Relaxed structures from a DFT study of a free-standing 0.61 nm thick (100) film of Al3Sc (Pm-3m); 3 atomic layers, both faces Al-terminated, with 6 Cl atoms/nm² adsorbed in an ordered layer on the top face

They can include metastable forms, forms that only their symmetry keeps from distorting, and reference structures, such as a clean host or a free molecule. Many lattices were held, and may come from another functional.

A film (5 Al, 1 Cl and 1 Sc atoms), relaxed in PBEsol:
7
Lattice="4.0866 0 0 0 4.0866 0 0 0 19.1" pbc="T T F"
Al 0.094 1.95 7.371
Al 2.146 4.003 7.371
Al 2.128 1.969 9.377
Sc 0.108 3.99 9.433
Al 0.155 1.927 11.361
Al 2.172 3.943 11.361
Cl 1.404 2.7 13.259

A film (5 Al, 1 Cl and 1 Sc atoms), relaxed in r2SCAN:
7
Lattice="4.0866 0 0 0 4.0866 0 0 0 19.1" pbc="T T F"
Al 3.89 1.862 7.352
Al 1.859 3.893 7.352
Al 1.841 1.844 9.365
Sc 3.902 3.905 9.436
Al 3.959 1.877 11.371
Al 1.874 3.962 11.371
Cl 1.095 1.098 13.284

A film (5 Al, 1 Cl and 1 Sc atoms), relaxed in PBEsol:
7
Lattice="4.0866 0 0 0 4.0866 0 0 0 19.1" pbc="T T F"
Al 2.049 0.004 7.52
Al 0.006 2.047 7.522
Sc 0.006 0.004 9.549
Al 2.049 2.047 9.556
Al 2.049 0.004 11.411
Al 0.006 2.047 11.581
Cl 0.006 2.047 13.73

A film (5 Al, 1 Cl and 1 Sc atoms), relaxed in r2SCAN:
7
Lattice="4.0866 0 0 0 4.0866 0 0 0 19.1" pbc="T T F"
Al 2.049 0.004 7.501
Al 0.006 2.047 7.503
Sc 0.006 0.004 9.548
Al 2.049 2.047 9.55
Al 2.049 0.004 11.404
Al 0.006 2.047 11.612
Cl 0.006 2.047 13.752
